Relaxed structures: I4mm Pb2ZrTiO6(100) [perovskite (110)] on I-42d ZnCN2(100)

1 cell of Pb2ZrTiO6(100) on 1 of ZnCN2(100), with [010] along [001]; the film is strained by +4.9% and −4.1% in the plane and +0.1% along its normal. The learned potential PET-MAD placed the film on the substrate, for up to three pairs of terminations. DFT then relaxed up to 6 Å on each side of the interface, with the rest of the substrate held and the rest of the film rigid, and the same atoms of each slab alone.

The interface (20 C, 40 N, 42 O, 14 Pb, 7 Ti, 20 Zn and 7 Zr atoms), relaxed in r2SCAN+rVV10:
150
Lattice="5.4492 0 0 0 8.6927 0 0 0 57.6" pbc="T T F"
N 1.839 4.69 7.259
C 0.747 4.885 7.691
Zn 3.452 4.082 8.012
N 5.048 5.148 8.121
N 3.368 2.524 9.118
C 2.213 2.099 9.355
N 1.129 1.661 9.572
Zn 4.955 6.158 9.741
Zn 4.859 2.085 10.268
C 2.121 6.527 10.506
N 3.218 6.002 10.556
N 1.005 7.024 10.554
N 5.037 3.784 11.509
N 4.534 0.599 11.603
C 0.687 3.777 12.045
C 3.432 0.566 12.124
Zn 0.716 8.321 12.098
Zn 3.415 4.7 12.151
N 2.33 0.595 12.65
N 1.787 3.708 12.572
N 3.653 6.011 13.639
N 0.433 7.028 13.639
C 4.768 6.519 13.676
Zn 2.043 2.173 13.863
Zn 2.043 6.519 14.652
C 4.768 2.173 14.84
N 0.433 1.665 14.876
N 3.653 2.682 14.876
N 1.796 4.965 15.922
N 2.291 8.074 15.922
Zn 0.681 0.395 16.431
Zn 3.406 3.951 16.431
C 0.681 4.928 16.431
C 3.406 8.111 16.431
N 5.016 4.965 16.939
N 4.52 8.074 16.939
N 0.929 1.665 17.986
C 2.043 2.173 18.022
N 3.158 2.682 17.986
Zn 4.768 6.519 18.209
Zn 4.768 2.173 18.999
N 3.158 6.011 19.222
C 2.043 6.519 19.186
N 0.929 7.028 19.222
N 4.52 0.618 20.269
N 5.016 3.728 20.269
C 3.406 0.582 20.777
C 0.681 3.764 20.777
Zn 3.406 4.741 20.777
Zn 0.681 8.298 20.777
N 2.291 0.618 21.286
N 1.796 3.728 21.286
N 3.653 6.011 22.332
N 0.433 7.028 22.332
C 4.768 6.519 22.368
Zn 2.043 2.173 22.556
Zn 2.043 6.519 23.345
C 4.768 2.173 23.532
N 0.433 1.665 23.569
N 3.653 2.682 23.569
N 1.774 4.977 24.628
N 2.344 8.083 24.576
Zn 0.724 0.362 25.103
Zn 3.399 3.99 25.076
C 3.456 8.097 25.089
C 0.673 4.912 25.162
N 4.569 8.043 25.592
N 5.026 4.909 25.709
N 1.003 1.653 26.632
N 3.227 2.661 26.644
C 2.127 2.142 26.688
Zn 4.824 6.581 26.98
Zn 4.977 2.598 27.42
N 0.983 6.998 27.927
C 2.113 6.6 27.968
N 3.287 6.186 28.081
N 5.197 3.727 28.913
C 0.793 4.031 29.502
Zn 3.662 4.919 29.502
N 1.755 4.365 30.148
O 1.581 0.702 30.894
Pb 0.074 7.721 31.117
O 4.237 5.106 31.323
O 1.856 6.945 32.183
Pb 5.112 3.018 32.28
Zr 2.446 5.095 32.265
Ti 2.489 0.927 32.383
O 2.719 2.765 32.486
O 4.196 0.271 32.933
O 0.767 4.632 33.557
O 1.445 0.6 33.839
O 3.476 5.017 33.984
O 4.86 2.546 34.74
Zr 5.074 0.607 34.869
Ti 5.082 5.179 34.97
O 5.223 6.987 35.027
Pb 2.399 3.094 35.058
Pb 2.266 7.353 35.122
O 0.998 4.741 36.3
O 1.033 0.359 36.438
O 3.681 0.362 36.439
O 3.874 4.685 36.475
Ti 2.357 0.774 37.808
O 2.356 2.56 37.811
Pb 5.083 3.144 37.807
Zr 2.357 5.116 37.808
O 2.357 7.03 37.81
Pb 5.083 7.512 37.807
O 1.032 0.359 39.18
O 3.679 0.359 39.182
O 0.956 4.708 39.283
O 3.758 4.705 39.282
Zr 5.082 0.769 40.652
O 5.082 2.683 40.654
Pb 2.358 3.166 40.651
Ti 5.082 5.12 40.652
O 5.08 6.907 40.655
Pb 2.359 7.49 40.651
O 0.954 4.706 42.026
O 3.757 4.705 42.023
O 1.033 0.359 42.126
O 3.681 0.362 42.127
Ti 2.357 0.774 43.496
O 2.356 2.56 43.499
Pb 5.083 3.144 43.495
Zr 2.357 5.116 43.496
O 2.357 7.03 43.498
Pb 5.083 7.512 43.495
O 1.032 0.359 44.867
O 3.679 0.359 44.87
O 0.956 4.708 44.97
O 3.758 4.705 44.97
Pb 2.448 7.373 46.213
Pb 2.308 3.111 46.254
O 4.891 6.962 46.299
Zr 5.104 0.65 46.447
Ti 5.046 5.157 46.371
O 5.328 2.569 46.501
O 1.214 5.078 47.385
O 3.309 0.602 47.497
O 3.954 4.592 47.798
O 0.595 0.274 48.337
Ti 2.282 0.941 48.957
O 2.028 2.8 48.97
Zr 2.167 5.066 49.067
O 2.865 6.884 49.2
Pb 5.074 3.085 49.257
O 0.518 4.953 50.123
Pb 4.736 7.645 50.065
O 3.221 0.644 50.402

The strained slab of I4mm Pb2ZrTiO6(100) [perovskite (110)] alone (42 O, 14 Pb, 7 Ti and 7 Zr atoms), relaxed in r2SCAN+rVV10:
70
Lattice="5.4492 0 0 0 8.6927 0 0 0 33.6" pbc="T T F"
O 1.517 0.564 7.069
O 4.188 4.929 7.424
Pb 5.415 7.598 7.416
Pb 5.085 3.027 8.24
O 1.814 6.82 8.327
Ti 2.438 0.894 8.509
O 2.663 2.752 8.514
Zr 2.528 5.008 8.451
O 4.124 0.201 9.113
O 0.711 4.528 9.664
O 1.403 0.564 9.964
O 3.428 5.009 10.177
O 4.817 2.507 10.927
Zr 5.048 0.584 11.018
Ti 5.097 5.098 11.108
Pb 2.379 3.025 11.225
O 5.246 6.908 11.155
Pb 2.248 7.313 11.243
O 1.003 4.667 12.429
O 1.019 0.303 12.581
O 3.667 0.307 12.582
O 3.87 4.626 12.628
Pb 5.07 3.089 13.95
Ti 2.344 0.719 13.951
O 2.342 2.505 13.954
Zr 2.344 5.061 13.951
O 2.344 6.975 13.953
Pb 5.069 7.457 13.951
O 1.019 0.304 15.323
O 3.665 0.304 15.325
O 3.744 4.65 15.425
O 0.943 4.653 15.426
Zr 5.069 0.714 16.795
O 5.068 2.628 16.797
Pb 2.345 3.11 16.795
Ti 5.068 5.065 16.795
O 5.067 6.852 16.798
Pb 2.345 7.435 16.794
O 0.941 4.651 18.169
O 3.743 4.65 18.167
O 1.019 0.303 18.269
O 3.667 0.307 18.27
Ti 2.344 0.719 19.639
O 2.342 2.505 19.642
Pb 5.07 3.089 19.638
Zr 2.344 5.061 19.639
O 2.344 6.975 19.641
Pb 5.069 7.457 19.639
O 1.019 0.304 21.011
O 3.665 0.304 21.013
O 3.744 4.65 21.113
O 0.943 4.653 21.114
Pb 2.295 3.056 22.397
O 4.877 6.907 22.442
Pb 2.434 7.318 22.356
Ti 5.032 5.102 22.514
Zr 5.09 0.595 22.59
O 5.315 2.514 22.644
O 1.201 5.023 23.529
O 3.295 0.546 23.64
O 3.94 4.537 23.941
O 0.582 0.219 24.48
Ti 2.268 0.886 25.101
O 2.014 2.745 25.113
Zr 2.153 5.011 25.21
O 2.851 6.829 25.343
Pb 5.06 3.03 25.4
Pb 4.722 7.59 26.208
O 0.504 4.898 26.267
O 3.208 0.589 26.545
